Relaxed structures from a DFT study of the etch step *PtF5 + *F → PtF6(g) (the Pt is an adatom, and takes F from the terrace) on Pt(111) with 8.4 F per nm² on its terrace

They can include metastable forms and reference structures, such as a clean host or a free molecule. Learned potentials proposed many of the starting structures, and made any amorphous part.

A slab (F14Pt65), relaxed in r2SCAN+rVV10 with the first 32 atoms held:
79
Lattice="11.1024 0 0 -5.5512 9.615 0 0 0 25" pbc="T T F"
Pt 0 1.603 6
Pt 2.776 1.603 6
Pt 5.551 1.603 6
Pt 8.327 1.603 6
Pt -1.388 4.006 6
Pt 1.388 4.006 6
Pt 4.163 4.006 6
Pt 6.939 4.006 6
Pt -2.776 6.41 6
Pt 0 6.41 6
Pt 2.776 6.41 6
Pt 5.551 6.41 6
Pt -4.163 8.814 6
Pt -1.388 8.814 6
Pt 1.388 8.814 6
Pt 4.163 8.814 6
Pt 1.388 0.801 8.266
Pt 4.163 0.801 8.266
Pt 6.939 0.801 8.266
Pt 9.715 0.801 8.266
Pt 0 3.205 8.266
Pt 2.776 3.205 8.266
Pt 5.551 3.205 8.266
Pt 8.327 3.205 8.266
Pt -1.388 5.609 8.266
Pt 1.388 5.609 8.266
Pt 4.163 5.609 8.266
Pt 6.939 5.609 8.266
Pt -2.776 8.012 8.266
Pt 0 8.012 8.266
Pt 2.776 8.012 8.266
Pt 5.551 8.012 8.266
Pt 5.571 0.049 10.519
Pt 0.005 0.057 10.52
Pt 2.792 0.053 10.518
Pt 8.328 0.055 10.516
Pt 1.397 2.451 10.47
Pt 6.941 2.471 10.484
Pt -0.036 4.852 10.518
Pt 2.781 4.861 10.456
Pt 5.579 4.881 10.474
Pt 1.398 7.249 10.527
Pt -4.148 7.272 10.515
Pt 4.159 7.276 10.533
Pt -1.39 2.424 10.619
Pt 4.176 2.429 10.6
Pt -2.775 4.852 10.588
Pt -1.376 7.27 10.558
Pt 1.427 4.217 12.712
Pt 4.21 4.259 12.72
Pt 1.41 8.911 12.743
Pt -4.129 9.025 12.742
Pt 0.006 1.883 12.807
Pt 2.815 1.905 12.829
Pt 5.54 1.875 12.806
Pt 8.342 1.853 12.804
Pt 6.955 4.255 12.841
Pt 0.011 6.548 12.797
Pt 2.798 6.549 12.828
Pt -2.733 6.605 12.813
Pt 5.603 6.691 12.754
Pt -1.359 9.059 12.777
Pt 4.163 9.065 12.77
Pt -1.377 4.204 12.88
F 6.952 1.704 14.367
F 1.36 1.922 14.405
F 1.469 8.767 14.637
F -4.151 8.959 14.639
F 0.129 6.415 14.693
F -2.797 6.529 14.711
F 4.168 9.127 14.676
F -1.329 9.189 14.675
F -1.352 3.972 14.778
F 5.497 6.688 14.816
F 6.387 4.147 14.975
F 2.888 5.93 14.99
Pt 4.592 4.953 15.132
F 3.728 3.269 15.398
F 4.805 5.271 17.008

A slab (F14Pt65), relaxed in r2SCAN+rVV10 with the first 32 atoms held:
79
Lattice="11.1024 0 0 -5.5512 9.615 0 0 0 25" pbc="T T F"
Pt 0 1.603 6
Pt 2.776 1.603 6
Pt 5.551 1.603 6
Pt 8.327 1.603 6
Pt -1.388 4.006 6
Pt 1.388 4.006 6
Pt 4.163 4.006 6
Pt 6.939 4.006 6
Pt -2.776 6.41 6
Pt 0 6.41 6
Pt 2.776 6.41 6
Pt 5.551 6.41 6
Pt -4.163 8.814 6
Pt -1.388 8.814 6
Pt 1.388 8.814 6
Pt 4.163 8.814 6
Pt 1.388 0.801 8.266
Pt 4.163 0.801 8.266
Pt 6.939 0.801 8.266
Pt 9.715 0.801 8.266
Pt 0 3.205 8.266
Pt 2.776 3.205 8.266
Pt 5.551 3.205 8.266
Pt 8.327 3.205 8.266
Pt -1.388 5.609 8.266
Pt 1.388 5.609 8.266
Pt 4.163 5.609 8.266
Pt 6.939 5.609 8.266
Pt -2.776 8.012 8.266
Pt 0 8.012 8.266
Pt 2.776 8.012 8.266
Pt 5.551 8.012 8.266
Pt 9.695 2.383 10.447
Pt 8.301 0.003 10.515
Pt 1.376 2.408 10.516
Pt 4.133 2.364 10.55
Pt 6.885 2.386 10.454
Pt -0.004 4.806 10.519
Pt 2.746 4.833 10.472
Pt 5.562 4.78 10.541
Pt 8.33 4.778 10.539
Pt 4.155 7.208 10.546
Pt -2.836 9.586 10.547
Pt -0.072 9.592 10.479
Pt 11.079 0.01 10.592
Pt -1.442 7.184 10.551
Pt 6.896 7.186 10.56
Pt 1.341 7.252 10.566
Pt 8.197 1.545 12.67
Pt -1.494 3.939 12.715
Pt 4.014 4.014 12.731
Pt -0.148 1.501 12.771
Pt 2.613 1.539 12.8
Pt 5.328 1.558 12.762
Pt 6.712 3.91 12.772
Pt 1.34 3.968 12.801
Pt -2.936 6.284 12.818
Pt -0.154 6.317 12.804
Pt 2.619 6.43 12.771
Pt -4.323 8.713 12.849
Pt -1.57 8.721 12.778
Pt 1.19 8.739 12.764
Pt 4.008 8.767 12.824
Pt 5.407 6.344 12.879
F 6.341 0.427 14.338
F -0.669 2.748 14.367
F 7.587 2.908 14.351
F 2.548 1.473 14.699
F -2.986 6.104 14.714
F -0.109 6.178 14.704
F -4.386 8.635 14.745
F -1.502 8.724 14.677
F 3.846 8.959 14.72
F 2.61 6.502 14.839
F 1.837 3.965 14.971
F 5.294 5.846 15.007
Pt 3.615 4.805 15.136
F 4.629 3.212 15.399
F 3.429 5.155 17.009

A slab (F14Pt65), relaxed in r2SCAN+rVV10 with the first 32 atoms held:
79
Lattice="11.1024 0 0 -5.5512 9.615 0 0 0 25" pbc="T T F"
Pt 0 1.603 6
Pt 2.776 1.603 6
Pt 5.551 1.603 6
Pt 8.327 1.603 6
Pt -1.388 4.006 6
Pt 1.388 4.006 6
Pt 4.163 4.006 6
Pt 6.939 4.006 6
Pt -2.776 6.41 6
Pt 0 6.41 6
Pt 2.776 6.41 6
Pt 5.551 6.41 6
Pt -4.163 8.814 6
Pt -1.388 8.814 6
Pt 1.388 8.814 6
Pt 4.163 8.814 6
Pt 1.388 0.801 8.266
Pt 4.163 0.801 8.266
Pt 6.939 0.801 8.266
Pt 9.715 0.801 8.266
Pt 0 3.205 8.266
Pt 2.776 3.205 8.266
Pt 5.551 3.205 8.266
Pt 8.327 3.205 8.266
Pt -1.388 5.609 8.266
Pt 1.388 5.609 8.266
Pt 4.163 5.609 8.266
Pt 6.939 5.609 8.266
Pt -2.776 8.012 8.266
Pt 0 8.012 8.266
Pt 2.776 8.012 8.266
Pt 5.551 8.012 8.266
Pt -0.001 0.025 10.518
Pt 2.754 0.021 10.516
Pt 5.541 0.031 10.521
Pt 4.122 2.419 10.519
Pt 6.935 2.428 10.485
Pt 1.38 2.455 10.476
Pt -2.742 4.818 10.528
Pt 5.561 4.835 10.456
Pt 2.754 4.872 10.475
Pt -4.168 7.218 10.524
Pt 4.173 7.25 10.535
Pt 1.387 7.266 10.532
Pt 8.327 0.045 10.553
Pt -1.369 2.41 10.59
Pt 0.009 4.845 10.568
Pt -1.394 7.247 10.557
Pt 4.147 4.149 12.681
Pt 6.895 4.083 12.75
Pt -4.178 8.821 12.741
Pt 8.285 1.736 12.825
Pt -0.017 1.769 12.769
Pt 2.793 1.789 12.769
Pt 5.523 1.767 12.781
Pt -1.405 4.099 12.842
Pt 1.393 4.169 12.816
Pt -2.779 6.443 12.786
Pt 5.542 6.444 12.817
Pt -0.03 6.534 12.806
Pt 2.722 6.613 12.765
Pt -1.427 8.973 12.775
Pt 1.348 8.977 12.794
Pt 4.177 8.957 12.78
F 1.321 1.609 14.345
F -4.225 8.668 14.634
F 8.034 1.888 14.713
F -1.22 3.993 14.734
F -2.873 6.33 14.683
F 0.05 6.496 14.701
F 1.342 8.971 14.692
F 4.197 8.953 14.681
F -1.463 9.151 14.671
F 2.858 6.543 14.824
F 1.996 4.012 14.955
F 5.487 5.805 14.968
Pt 3.79 4.814 15.103
F 4.69 3.133 15.32
F 3.596 5.116 16.985

A slab (F8Pt64), relaxed in r2SCAN+rVV10 with the first 32 atoms held:
72
Lattice="11.1024 0 0 -5.5512 9.615 0 0 0 25" pbc="T T F"
Pt 0 1.603 6
Pt 2.776 1.603 6
Pt 5.551 1.603 6
Pt 8.327 1.603 6
Pt -1.388 4.006 6
Pt 1.388 4.006 6
Pt 4.163 4.006 6
Pt 6.939 4.006 6
Pt -2.776 6.41 6
Pt 0 6.41 6
Pt 2.776 6.41 6
Pt 5.551 6.41 6
Pt -4.163 8.814 6
Pt -1.388 8.814 6
Pt 1.388 8.814 6
Pt 4.163 8.814 6
Pt 1.388 0.801 8.266
Pt 4.163 0.801 8.266
Pt 6.939 0.801 8.266
Pt 9.715 0.801 8.266
Pt 0 3.205 8.266
Pt 2.776 3.205 8.266
Pt 5.551 3.205 8.266
Pt 8.327 3.205 8.266
Pt -1.388 5.609 8.266
Pt 1.388 5.609 8.266
Pt 4.163 5.609 8.266
Pt 6.939 5.609 8.266
Pt -2.776 8.012 8.266
Pt 0 8.012 8.266
Pt 2.776 8.012 8.266
Pt 5.551 8.012 8.266
Pt 1.402 2.397 10.465
Pt 4.196 2.405 10.47
Pt 9.716 2.391 10.485
Pt -2.762 4.818 10.487
Pt 0.015 4.813 10.49
Pt 2.77 4.784 10.531
Pt 5.572 4.813 10.472
Pt 1.407 7.207 10.537
Pt 4.192 7.215 10.496
Pt -2.755 9.601 10.487
Pt 0.034 9.601 10.493
Pt 0.014 0.015 10.602
Pt 6.942 2.372 10.555
Pt -4.133 7.229 10.555
Pt -1.365 7.224 10.622
Pt 2.809 9.605 10.579
Pt 2.823 1.627 12.668
Pt -1.38 4 12.697
Pt 0.087 1.531 12.759
Pt 5.67 1.617 12.768
Pt 8.426 1.594 12.822
Pt 1.544 4.002 12.775
Pt 4.281 3.985 12.782
Pt 6.984 4.005 12.766
Pt 0.11 6.319 12.816
Pt 5.606 6.346 12.784
Pt 2.908 6.359 12.773
Pt -1.29 8.727 12.767
Pt -4.061 8.762 12.825
Pt 1.482 8.763 12.788
Pt -2.747 6.357 12.85
Pt 4.25 8.735 12.855
F 4.528 0.56 14.311
F 0.497 2.896 14.345
F 8.501 1.832 14.728
F 0.179 6.106 14.723
F 1.366 8.801 14.696
F -3.875 9.048 14.715
F -2.838 6.157 14.76
F 4.275 8.557 14.762

A slab (F14Pt65), relaxed in r2SCAN+rVV10 with the first 32 atoms held:
79
Lattice="11.1024 0 0 -5.5512 9.615 0 0 0 25" pbc="T T F"
Pt 0 1.603 6
Pt 2.776 1.603 6
Pt 5.551 1.603 6
Pt 8.327 1.603 6
Pt -1.388 4.006 6
Pt 1.388 4.006 6
Pt 4.163 4.006 6
Pt 6.939 4.006 6
Pt -2.776 6.41 6
Pt 0 6.41 6
Pt 2.776 6.41 6
Pt 5.551 6.41 6
Pt -4.163 8.814 6
Pt -1.388 8.814 6
Pt 1.388 8.814 6
Pt 4.163 8.814 6
Pt 1.388 0.801 8.266
Pt 4.163 0.801 8.266
Pt 6.939 0.801 8.266
Pt 9.715 0.801 8.266
Pt 0 3.205 8.266
Pt 2.776 3.205 8.266
Pt 5.551 3.205 8.266
Pt 8.327 3.205 8.266
Pt -1.388 5.609 8.266
Pt 1.388 5.609 8.266
Pt 4.163 5.609 8.266
Pt 6.939 5.609 8.266
Pt -2.776 8.012 8.266
Pt 0 8.012 8.266
Pt 2.776 8.012 8.266
Pt 5.551 8.012 8.266
Pt -0.01 0.302 10.485
Pt 1.389 2.714 10.506
Pt 6.933 2.681 10.497
Pt -2.731 5.104 10.506
Pt 5.516 5.083 10.498
Pt -4.154 7.487 10.479
Pt 2.758 0.297 10.56
Pt 5.536 0.288 10.579
Pt 8.355 0.295 10.599
Pt -1.39 2.707 10.641
Pt 0.009 5.123 10.573
Pt 2.769 5.109 10.572
Pt -1.392 7.52 10.627
Pt 1.389 7.526 10.562
Pt 4.169 7.5 10.586
Pt 4.155 2.681 10.658
Pt 6.944 4.889 12.72
Pt 1.389 0.064 12.766
Pt -0.015 2.51 12.847
Pt -2.767 7.304 12.847
Pt 5.545 7.265 12.795
Pt 4.163 0.118 12.894
Pt 6.933 0.09 12.855
Pt 9.685 0.114 12.851
Pt 2.786 2.5 12.884
Pt 5.537 2.533 12.888
Pt 8.342 2.545 12.881
Pt -1.395 4.92 12.878
Pt 1.39 4.937 12.852
Pt 4.171 4.899 12.865
Pt -0.021 7.319 12.915
Pt 2.791 7.318 12.888
F -4.141 7.182 14.446
F 11 0.012 14.45
F 1.405 2.363 14.454
F 6.94 2.664 14.478
F 6.978 0.027 14.77
F 3.943 0.119 14.802
F -1.55 4.858 14.797
F 4.351 4.857 14.783
F 1.401 4.877 14.931
F -0.011 7.315 14.982
F 2.857 7.319 14.962
Pt 1.428 6.494 16.103
F 2.766 5.71 17.141
F 0.1 5.716 17.158
F 1.447 8.009 17.189

A slab (F14Pt65), relaxed in r2SCAN+rVV10 with the first 32 atoms held:
79
Lattice="11.1024 0 0 -5.5512 9.615 0 0 0 25" pbc="T T F"
Pt 0 1.603 6
Pt 2.776 1.603 6
Pt 5.551 1.603 6
Pt 8.327 1.603 6
Pt -1.388 4.006 6
Pt 1.388 4.006 6
Pt 4.163 4.006 6
Pt 6.939 4.006 6
Pt -2.776 6.41 6
Pt 0 6.41 6
Pt 2.776 6.41 6
Pt 5.551 6.41 6
Pt -4.163 8.814 6
Pt -1.388 8.814 6
Pt 1.388 8.814 6
Pt 4.163 8.814 6
Pt 1.388 0.801 8.266
Pt 4.163 0.801 8.266
Pt 6.939 0.801 8.266
Pt 9.715 0.801 8.266
Pt 0 3.205 8.266
Pt 2.776 3.205 8.266
Pt 5.551 3.205 8.266
Pt 8.327 3.205 8.266
Pt -1.388 5.609 8.266
Pt 1.388 5.609 8.266
Pt 4.163 5.609 8.266
Pt 6.939 5.609 8.266
Pt -2.776 8.012 8.266
Pt 0 8.012 8.266
Pt 2.776 8.012 8.266
Pt 5.551 8.012 8.266
Pt -0.008 0.315 10.488
Pt 1.394 2.734 10.509
Pt 6.929 2.685 10.496
Pt -2.765 5.115 10.486
Pt -4.161 7.519 10.483
Pt 2.768 0.328 10.555
Pt 5.537 0.304 10.579
Pt 8.355 0.294 10.596
Pt -1.386 2.714 10.625
Pt -0.031 5.129 10.602
Pt 2.767 5.119 10.574
Pt 5.552 5.097 10.557
Pt -1.394 7.543 10.602
Pt 1.384 7.524 10.562
Pt 4.166 7.5 10.591
Pt 4.161 2.71 10.669
Pt 1.393 0.123 12.764
Pt -0.019 2.545 12.847
Pt 8.341 2.549 12.85
Pt 6.936 4.937 12.763
Pt 5.54 7.327 12.809
Pt -2.759 7.371 12.814
Pt 6.933 0.097 12.853
Pt 9.683 0.143 12.855
Pt 4.171 0.153 12.897
Pt 2.789 2.534 12.893
Pt 5.538 2.554 12.899
Pt 4.174 4.93 12.895
Pt -1.36 4.969 12.861
Pt 1.408 4.96 12.866
Pt -0.007 7.343 12.905
Pt 2.8 7.338 12.899
F -4.173 7.313 14.427
F 10.943 0.084 14.47
F 1.404 2.395 14.46
F 6.922 2.626 14.463
F -2.637 4.948 14.472
F 6.952 0.016 14.768
F 3.925 0.141 14.803
F 4.261 4.88 14.815
F 1.366 4.901 14.949
F -0.071 7.295 14.979
F 2.835 7.352 14.972
Pt 1.397 6.528 16.107
F 0.061 5.74 17.149
F 2.742 5.771 17.155
F 1.399 8.05 17.184

A slab (F14Pt65), relaxed in r2SCAN+rVV10 with the first 32 atoms held:
79
Lattice="11.1024 0 0 -5.5512 9.615 0 0 0 25" pbc="T T F"
Pt 0 1.603 6
Pt 2.776 1.603 6
Pt 5.551 1.603 6
Pt 8.327 1.603 6
Pt -1.388 4.006 6
Pt 1.388 4.006 6
Pt 4.163 4.006 6
Pt 6.939 4.006 6
Pt -2.776 6.41 6
Pt 0 6.41 6
Pt 2.776 6.41 6
Pt 5.551 6.41 6
Pt -4.163 8.814 6
Pt -1.388 8.814 6
Pt 1.388 8.814 6
Pt 4.163 8.814 6
Pt 1.388 0.801 8.266
Pt 4.163 0.801 8.266
Pt 6.939 0.801 8.266
Pt 9.715 0.801 8.266
Pt 0 3.205 8.266
Pt 2.776 3.205 8.266
Pt 5.551 3.205 8.266
Pt 8.327 3.205 8.266
Pt -1.388 5.609 8.266
Pt 1.388 5.609 8.266
Pt 4.163 5.609 8.266
Pt 6.939 5.609 8.266
Pt -2.776 8.012 8.266
Pt 0 8.012 8.266
Pt 2.776 8.012 8.266
Pt 5.551 8.012 8.266
Pt 7.227 2.245 10.5
Pt -3.87 7.002 10.51
Pt -1.094 7.037 10.511
Pt -5.245 9.443 10.492
Pt 3.063 9.438 10.49
Pt -2.462 9.474 10.511
Pt -1.099 2.229 10.563
Pt 1.667 2.237 10.619
Pt 4.446 2.246 10.567
Pt 0.285 4.639 10.586
Pt 5.844 4.639 10.572
Pt 3.048 4.652 10.554
Pt 4.47 7.04 10.593
Pt 1.69 7.072 10.604
Pt 0.282 9.441 10.641
Pt -2.47 4.635 10.673
Pt -3.326 8.334 12.736
Pt 6.404 1.095 12.85
Pt 9.208 1.105 12.775
Pt 5 3.529 12.849
Pt 5.041 8.291 12.812
Pt 0.88 1.112 12.854
Pt 3.634 1.107 12.872
Pt -0.533 3.514 12.901
Pt 2.233 3.504 12.909
Pt 7.823 3.511 12.894
Pt -1.946 5.923 12.897
Pt 0.846 5.919 12.861
Pt 3.636 5.919 12.892
Pt 6.426 5.909 12.875
Pt -0.55 8.348 12.883
Pt 2.246 8.292 12.862
F 7.179 2.282 14.466
F -1.429 7.245 14.48
F 2.9 9.402 14.471
F -5.333 9.529 14.46
F 3.56 0.965 14.792
F -0.677 3.352 14.81
F 0.877 5.958 14.777
F 6.509 6.088 14.792
F 5.005 3.547 14.931
F 2.186 3.543 14.977
F 3.614 6.018 14.967
Pt 3.616 4.368 16.107
F 3.622 2.823 17.152
F 2.309 5.133 17.197
F 4.96 5.132 17.151
